Relaxed surfaces of ZnSiO3 (R-3)

Miller indices refer to the conventional cell with roughly a = 4.8 Å, c = 13.8 Å. A slab's termination, or an adsorbate's site, needn't be the most stable one. Unless it was free, the lattice is the bulk crystal's, which may come from another functional.

A (0001) slab (18 O, 6 Si and 6 Zn atoms), relaxed in r2SCAN:
30
Lattice="4.7479 0 0 -2.374 4.1118 0 0 0 26.7591" pbc="T T F"
Zn 0 0 7.374
O 1.819 0.011 7.785
O 3.829 1.57 7.785
O 1.474 2.531 7.785
Si 0 2.741 8.714
Si 2.374 1.371 8.803
O 0.865 1.554 9.764
O -1.46 2.586 9.764
O 0.596 4.083 9.764
Zn 0 0 10.626
Zn 0 2.741 11.551
O 1.447 0.159 12.39
O 3.887 1.174 12.39
O 1.788 2.779 12.39
Si 2.374 1.371 13.288
Si 0 0 13.472
O 3.235 0.197 14.369
O 0.927 1.212 14.369
O 2.96 2.703 14.369
Zn 0 2.741 15.209
Zn 2.374 1.371 16.133
O -0.596 1.399 16.995
O 1.46 2.896 16.995
O -0.865 3.928 16.995
Si 0 0 17.956
Si 0 2.741 18.045
O 0.555 1.36 18.974
O -1.474 2.951 18.974
O 0.919 3.913 18.974
Zn 2.374 1.371 19.386
